Relaxed structures: F-43m AlSb(110) on Pnma SrGd2O4(001)

4 cells of AlSb(110) on 3 of SrGd2O4(001), with [1-11] along [010]; the film is strained by −0.1% and −3.1% in the plane and +1.0% along its normal. The learned potential PET-MAD placed the film on the substrate, for up to three pairs of terminations. DFT then relaxed up to 6 Å on each side of the interface, with the rest of the substrate held and the rest of the film rigid, and the same atoms of each slab alone.

The strained slab of F-43m AlSb(110) alone (44 Al and 44 Sb atoms), relaxed in r2SCAN+rVV10:
88
Lattice="-10.3514 0 0 -3.4505 -10.0542 0 0 0 35.84" pbc="T T F"
Sb -11.628 -7.629 6.65
Sb -8.181 -5.114 6.646
Sb -1.279 -0.086 6.647
Sb -4.729 -2.602 6.651
Al -12.619 -9.908 7.487
Al -9.166 -7.396 7.486
Al -5.719 -4.882 7.487
Al -2.268 -2.367 7.487
Al -5.384 -9.072 9.012
Al -12.283 -6.56 9.014
Al -8.834 -4.045 9.012
Al -5.385 -1.532 9.014
Sb -8.024 -9.053 9.168
Sb -4.571 -6.538 9.168
Sb -11.473 -4.026 9.169
Sb -8.024 -1.511 9.169
Sb -11.498 -7.764 11.293
Al -8.866 -7.776 11.346
Al -5.415 -5.262 11.346
Sb -8.048 -5.25 11.291
Sb -4.597 -2.736 11.292
Al -1.965 -2.748 11.346
Al -8.866 -0.235 11.346
Sb -1.147 -0.222 11.291
Al -5.405 -9.053 13.517
Sb -8.034 -9.046 13.517
Al -12.306 -6.539 13.517
Sb -4.584 -6.532 13.517
Sb -11.485 -4.019 13.517
Al -8.856 -4.026 13.517
Sb -8.034 -1.505 13.517
Al -5.405 -1.512 13.517
Sb -11.485 -7.789 15.719
Al -8.856 -7.796 15.719
Sb -8.034 -5.276 15.719
Al -5.405 -5.283 15.719
Sb -4.584 -2.762 15.719
Al -1.955 -2.769 15.719
Al -8.856 -0.256 15.719
Sb -1.133 -0.248 15.719
Al -5.405 -9.053 17.921
Sb -8.034 -9.046 17.921
Al -12.306 -6.539 17.921
Sb -4.584 -6.532 17.921
Sb -11.485 -4.019 17.921
Al -8.856 -4.026 17.921
Sb -8.034 -1.505 17.921
Al -5.405 -1.512 17.921
Sb -11.485 -7.789 20.123
Al -8.856 -7.796 20.123
Sb -8.034 -5.276 20.123
Al -5.405 -5.283 20.123
Sb -4.584 -2.762 20.123
Al -1.955 -2.769 20.123
Al -8.856 -0.256 20.123
Sb -1.133 -0.248 20.123
Al -5.405 -9.053 22.325
Sb -8.034 -9.046 22.325
Al -12.306 -6.539 22.325
Sb -4.584 -6.532 22.325
Sb -11.485 -4.019 22.325
Al -8.856 -4.026 22.325
Sb -8.034 -1.505 22.325
Al -5.405 -1.512 22.325
Al -8.867 -7.773 24.497
Al -5.416 -5.26 24.497
Al -1.966 -2.746 24.497
Al -8.867 -0.233 24.497
Sb -11.499 -7.76 24.551
Sb -8.049 -5.246 24.551
Sb -4.598 -2.733 24.551
Sb -1.148 -0.219 24.551
Sb -8.025 -9.052 26.671
Sb -4.574 -6.538 26.671
Sb -11.475 -4.025 26.671
Sb -8.025 -1.511 26.671
Al -5.383 -9.072 26.83
Al -12.284 -6.559 26.83
Al -8.834 -4.045 26.83
Al -5.383 -1.531 26.83
Al -12.619 -9.909 28.353
Al -9.168 -7.395 28.353
Al -5.718 -4.882 28.353
Al -2.267 -2.368 28.353
Sb -11.628 -7.629 29.194
Sb -8.178 -5.116 29.194
Sb -4.727 -2.602 29.194
Sb -1.277 -0.088 29.194
